Relaxed crystal structures

ScRh3O6 (P-3m1), relaxed in r2SCAN:
{"group": "P-3m1", "cell": {"a": 5.632, "c": 4.694}, "sites": [["Sc", "1a", 0, 0, 0], ["Rh", "3f", 0.5, 0, 0.5], ["O", "6i", 0.1709, 0.8291, 0.2672]]}

ScRh3O6 (Pc), relaxed in r2SCAN:
{"group": "Pn", "cell": {"a": 5.198, "b": 5.438, "c": 7.368, "beta": 90.21}, "sites": [["Sc", "2a", 0.75, 0.7896, 0.11], ["Rh", "2a", 0.7464, 0.272, 0.3848], ["Rh", "2a", 0.7454, 0.2177, 0.8846], ["Rh", "2a", 0.7453, 0.7065, 0.5913], ["O", "2a", 0.6011, 0.8637, 0.8314], ["O", "2a", 0.8839, 0.3516, 0.6418], ["O", "2a", 0.5996, 0.1489, 0.1395], ["O", "2a", 0.8929, 0.6206, 0.3446], ["O", "2a", 0.0536, 0.0156, -0.0178], ["O", "2a", 0.4455, 0.495, 0.4893]]}

ScRh3O6 (Pc), relaxed in r2SCAN:
{"group": "Pc", "cell": {"a": 7.624, "b": 5.163, "c": 5.539, "beta": 95.75}, "sites": [["Sc", "2a", 0.355, 0.7497, 0.294], ["Rh", "2a", 0.1541, 0.7491, 0.6923], ["Rh", "2a", 0.6585, 0.7507, 0.6971], ["Rh", "2a", 0.8535, 0.7482, 0.3052], ["O", "2a", 0.2475, 0.0543, 0.4996], ["O", "2a", 0.4051, 0.6055, 0.6612], ["O", "2a", 0.0982, 0.5965, 0.3491], ["O", "2a", 0.7541, 0.4507, 0.5005], ["O", "2a", 0.6087, 0.902, 0.3493], ["O", "2a", 0.905, 0.8991, 0.6498]]}

ScRh3O6 (R-3), relaxed in r2SCAN:
{"group": "R-3", "cell": {"a": 5.219, "c": 27.598}, "sites": [["Sc", "6c", 0, 0, 0.3191], ["Rh", "6c", 0, 0, 0.0778], ["Rh", "6c", 0, 0, 0.1755], ["Rh", "6c", 0, 0, 0.4237], ["O", "18f", 0.6351, 0.6747, 0.0426], ["O", "18f", 0.6977, -0.0013, 0.1253]]}

ScRh3O6 (Pca21), relaxed in r2SCAN:
{"group": "Pca2_1", "cell": {"a": 5.459, "b": 5.207, "c": 14.943}, "sites": [["Sc", "4a", 0.812, 0.7484, 0.056], ["Rh", "4a", 0.2481, 0.7495, 0.9498], ["Rh", "4a", 0.1746, 0.7514, 0.2068], ["Rh", "4a", 0.7444, 0.7483, 0.3082], ["O", "4a", 0.0357, 0.0516, 0.0012], ["O", "4a", 0.1681, 0.6058, 0.0769], ["O", "4a", 0.8944, 0.6026, 0.9235], ["O", "4a", 0.9625, 0.4496, 0.2535], ["O", "4a", 0.8365, 0.9036, 0.1846], ["O", "4a", 0.1097, 0.8908, 0.3321]]}

ScRh3O6 (Pc), relaxed in r2SCAN:
{"group": "Pc", "cell": {"a": 7.34, "b": 20.699, "c": 5.433, "beta": 89.9}, "sites": [["Sc", "2a", 0.1485, 0.1902, 0.0579], ["Sc", "2a", 0.6423, 0.1836, 0.9424], ["Sc", "2a", 0.6598, 0.0683, 0.4302], ["Sc", "2a", 0.1565, 0.0596, 0.5639], ["Rh", "2a", 0.4075, 0.188, 0.5166], ["Rh", "2a", 0.9088, 0.1901, 0.4884], ["Rh", "2a", 0.8926, 0.0629, 0.0006], ["Rh", "2a", 0.3945, 0.0615, -0.0024], ["O", "2a", 0.1592, 0.152, 0.4206], ["O", "2a", 0.1434, 0.0984, 0.9216], ["O", "2a", 0.662, 0.2258, 0.5899], ["O", "2a", 0.6417, 0.0246, 0.0737], ["O", "2a", 0.3701, 0.2236, 0.8657], ["O", "2a", 0.2989, 0.0126, 0.2924], ["O", "2a", 0.8551, 0.1514, 0.1536], ["O", "2a", 0.8099, 0.115, 0.6991], ["O", "2a", 0.4487, 0.0986, 0.661], ["O", "2a", 0.4935, 0.1367, 0.2099], ["O", "2a", 0.9378, 0.027, 0.3483], ["O", "2a", 0.0098, 0.2388, 0.774], ["Rh", "2a", 0.1156, 0.4377, 0.0351], ["Rh", "2a", 0.4031, 0.4379, 0.5296], ["Rh", "2a", 0.9034, 0.4381, 0.4724], ["Rh", "2a", 0.6156, 0.4381, 0.9668], ["Rh", "2a", 0.9056, 0.3133, 0.9776], ["Rh", "2a", 0.6156, 0.3141, 0.4569], ["Rh", "2a", 0.1128, 0.3146, 0.5409], ["Rh", "2a", 0.4076, 0.3131, 0.0225], ["O", "2a", 0.8581, 0.403, 0.1169], ["O", "2a", 0.6605, 0.4734, 0.6111], ["O", "2a", 0.1605, 0.4024, 0.3915], ["O", "2a", 0.3585, 0.473, 0.8866], ["O", "2a", 0.1628, 0.3493, 0.8929], ["O", "2a", 0.3595, 0.2783, 0.3806], ["O", "2a", 0.8586, 0.3491, 0.6182], ["O", "2a", 0.6625, 0.2769, 0.1045], ["O", "2a", 0.0109, 0.2641, 0.2648], ["O", "2a", 0.5109, 0.3622, 0.7427], ["O", "2a", 0.0093, 0.4868, 0.7543], ["O", "2a", 0.5083, 0.389, 0.246]]}

ScRh3O6 (P2/c), no spin, relaxed in r2SCAN:
{"group": "P2/c", "cell": {"a": 30.483, "b": 5.16, "c": 5.534, "beta": 95.19}, "sites": [["Sc", "4g", 0.0281, 0.7499, 0.0428], ["Sc", "4g", 0.1041, 0.7468, 0.4693], ["Rh", "4g", 0.155, 0.7521, 0.0715], ["Rh", "4g", 0.23, 0.7522, 0.4565], ["Rh", "4g", 0.2784, 0.7497, 0.0597], ["Rh", "4g", 0.3527, 0.7497, 0.4526], ["Rh", "4g", 0.4013, 0.7499, 0.0557], ["Rh", "4g", 0.4757, 0.7501, 0.4485], ["O", "2e", 0, 0.0514, 0.25], ["O", "4g", 0.0396, 0.6058, 0.4071], ["O", "4g", 0.0913, 0.8899, 0.0976], ["O", "4g", 0.1314, 0.4449, 0.2642], ["O", "4g", 0.1685, 0.9021, 0.4143], ["O", "4g", 0.2167, 0.5993, 0.1119], ["O", "4g", 0.2544, 0.0489, 0.2586], ["O", "4g", 0.2909, 0.5982, 0.4064], ["O", "4g", 0.3401, 0.9004, 0.1059], ["O", "4g", 0.377, 0.4506, 0.2542], ["O", "4g", 0.4138, 0.901, 0.4023], ["O", "4g", 0.4632, 0.5992, 0.1018], ["O", "2f", 0.5, 0.0495, 0.25]]}

ScRh3O6 (Pc), relaxed in r2SCAN:
{"group": "Pc", "cell": {"a": 29.44, "b": 5.19, "c": 5.425, "beta": 90.1}, "sites": [["Sc", "2a", 0.0322, 0.7645, 0.045], ["Sc", "2a", 0.1582, 0.7382, 0.9201], ["Sc", "2a", 0.2848, 0.7615, 0.0442], ["Sc", "2a", 0.4112, 0.7428, 0.9248], ["Rh", "2a", 0.9743, 0.7472, 0.4778], ["Rh", "2a", 0.1012, 0.7514, 0.497], ["Rh", "2a", 0.2281, 0.7481, 0.4665], ["Rh", "2a", 0.355, 0.7513, 0.5016], ["Rh", "2a", 0.4823, 0.7499, 0.4619], ["Rh", "2a", 0.5344, 0.7488, 0.0306], ["Rh", "2a", 0.6051, 0.751, 0.5372], ["Rh", "2a", 0.6574, 0.7497, 0.9769], ["Rh", "2a", 0.7282, 0.7492, 0.4721], ["Rh", "2a", 0.7805, 0.7504, 0.0335], ["Rh", "2a", 0.8512, 0.7509, 0.5399], ["Rh", "2a", 0.9036, 0.7488, 0.9805], ["O", "2a", -0.0007, 0.0528, 0.2688], ["O", "2a", 0.0384, 0.6075, 0.4056], ["O", "2a", 0.963, 0.6079, 0.1187], ["O", "2a", 0.124, 0.4422, 0.6975], ["O", "2a", 0.1657, 0.8908, 0.5582], ["O", "2a", 0.0895, 0.8986, 0.8414], ["O", "2a", 0.2509, 0.0575, 0.266], ["O", "2a", 0.2926, 0.6081, 0.4056], ["O", "2a", 0.2154, 0.6009, 0.1225], ["O", "2a", 0.3785, 0.4429, 0.7032], ["O", "2a", 0.4194, 0.8924, 0.5656], ["O", "2a", 0.3421, 0.8995, 0.8453], ["O", "2a", 0.5072, 0.0525, 0.249], ["O", "2a", 0.5454, 0.6073, 0.3889], ["O", "2a", 0.4699, 0.6014, 0.1175], ["O", "2a", 0.6313, 0.4488, 0.7571], ["O", "2a", 0.6681, 0.8937, 0.6203], ["O", "2a", 0.5934, 0.8948, 0.8913], ["O", "2a", 0.7543, 0.0514, 0.2529], ["O", "2a", 0.7911, 0.6068, 0.3908], ["O", "2a", 0.7168, 0.6053, 0.1173], ["O", "2a", 0.8773, 0.4486, 0.7601], ["O", "2a", 0.9143, 0.8916, 0.6215], ["O", "2a", 0.8399, 0.8953, 0.8941]]}

ScRh3O6 (Pc), no spin, relaxed in r2SCAN:
{"group": "Pc", "cell": {"a": 14.733, "b": 5.193, "c": 5.422, "beta": 90.22}, "sites": [["Sc", "2a", 0.0644, 0.7642, 0.045], ["Sc", "2a", 0.3156, 0.743, 0.9226], ["Rh", "2a", 0.9491, 0.7472, 0.477], ["Rh", "2a", 0.2032, 0.7511, 0.4993], ["Rh", "2a", 0.4578, 0.7497, 0.4606], ["Rh", "2a", 0.562, 0.749, 0.0298], ["Rh", "2a", 0.7033, 0.7511, 0.5373], ["Rh", "2a", 0.8078, 0.7488, 0.9787], ["O", "2a", 0.999, 0.0527, 0.2683], ["O", "2a", 0.0776, 0.6073, 0.4056], ["O", "2a", 0.9266, 0.6079, 0.1176], ["O", "2a", 0.2497, 0.4426, 0.7006], ["O", "2a", 0.3321, 0.8914, 0.5626], ["O", "2a", 0.179, 0.8993, 0.8432], ["O", "2a", 0.5076, 0.0523, 0.2479], ["O", "2a", 0.5839, 0.6074, 0.3885], ["O", "2a", 0.4331, 0.6013, 0.1161], ["O", "2a", 0.7553, 0.4488, 0.758], ["O", "2a", 0.8293, 0.892, 0.6201], ["O", "2a", 0.68, 0.8954, 0.891]]}

ScRh3O6 (P21/c), relaxed in r2SCAN:
{"group": "P2_1/c", "cell": {"a": 30.503, "b": 5.183, "c": 5.514, "beta": 95.47}, "sites": [["Sc", "4e", 0.0368, 0.0064, 0.7165], ["Sc", "4e", 0.0936, -0.0029, 0.3039], ["Rh", "4e", 0.1682, -0.0028, 0.6971], ["Rh", "4e", 0.2174, 0.0016, 0.3039], ["Rh", "4e", 0.2914, -0.0006, 0.6985], ["Rh", "4e", 0.34, 0.0001, 0.302], ["Rh", "4e", 0.4143, 0, 0.6981], ["Rh", "4e", 0.4628, 0, 0.3019], ["O", "4e", 0.0654, 0.3009, 0.5108], ["O", "4e", 0.0264, 0.8522, 0.3526], ["O", "4e", 0.1042, 0.8558, 0.6659], ["O", "4e", 0.1926, 0.7008, 0.5004], ["O", "4e", 0.1565, 0.1523, 0.3494], ["O", "4e", 0.2296, 0.1492, 0.6518], ["O", "4e", 0.3157, 0.2987, 0.5001], ["O", "4e", 0.2789, 0.8484, 0.3503], ["O", "4e", 0.3525, 0.8489, 0.6497], ["O", "4e", 0.4386, 0.7013, 0.5], ["O", "4e", 0.4018, 0.1513, 0.3504], ["O", "4e", 0.4754, 0.1512, 0.6497]]}

ScRh3O6 (P21/c), relaxed in r2SCAN:
{"group": "P2_1/c", "cell": {"a": 30.167, "b": 5.153, "c": 5.52, "beta": 92.52}, "sites": [["Sc", "4e", 0.0887, 0.0044, 0.2683], ["Sc", "4e", 0.1677, 0.5029, 0.1738], ["Rh", "4e", 0.0384, 0.5014, 0.1787], ["Rh", "4e", 0.2184, -0.0006, 0.262], ["Rh", "4e", 0.2938, 0.5014, 0.1274], ["Rh", "4e", 0.3432, -0.0007, 0.21], ["Rh", "4e", 0.4132, 0.0013, 0.7269], ["Rh", "4e", 0.463, 0.5008, 0.6686], ["O", "4e", 0.0234, 0.1528, 0.342], ["O", "4e", 0.0626, 0.6955, 0.4801], ["O", "4e", 0.1028, 0.1368, 0.638], ["O", "4e", 0.1538, 0.6344, 0.8018], ["O", "4e", 0.1945, 0.1952, 0.9613], ["O", "4e", 0.2319, 0.6531, 0.1008], ["O", "4e", 0.281, 0.1514, 0.2905], ["O", "4e", 0.3174, 0.6993, 0.4212], ["O", "4e", 0.3552, 0.145, 0.5726], ["O", "4e", 0.4011, 0.6429, 0.5847], ["O", "4e", 0.4395, 0.1985, 0.4506], ["O", "4e", 0.4744, 0.6514, 0.3354]]}

ScRh3O6 (P21/c), no spin, relaxed in r2SCAN:
{"group": "P2_1/c", "cell": {"a": 30.517, "b": 5.137, "c": 5.549, "beta": 95.32}, "sites": [["Rh", "4e", 0.0381, 0.0014, 0.688], ["Sc", "4e", 0.0879, -0.0036, 0.2913], ["Sc", "4e", 0.1662, 0.0023, 0.716], ["Rh", "4e", 0.2163, 0.0009, 0.318], ["Rh", "4e", 0.2916, 0.0024, 0.7024], ["Rh", "4e", 0.3399, -0.0003, 0.3066], ["Rh", "4e", 0.4142, -0.0003, 0.6994], ["Rh", "4e", 0.4628, -0.0001, 0.3036], ["O", "4e", 0.062, 0.3056, 0.4957], ["O", "4e", 0.0232, 0.8472, 0.3482], ["O", "4e", 0.1019, 0.8626, 0.6632], ["O", "4e", 0.1927, 0.6942, 0.511], ["O", "4e", 0.1523, 0.1358, 0.3429], ["O", "4e", 0.2301, 0.1531, 0.6597], ["O", "4e", 0.316, 0.2996, 0.505], ["O", "4e", 0.2782, 0.8494, 0.3585], ["O", "4e", 0.3524, 0.8484, 0.6529], ["O", "4e", 0.4385, 0.6998, 0.5016], ["O", "4e", 0.4016, 0.15, 0.3532], ["O", "4e", 0.4753, 0.1506, 0.6499]]}
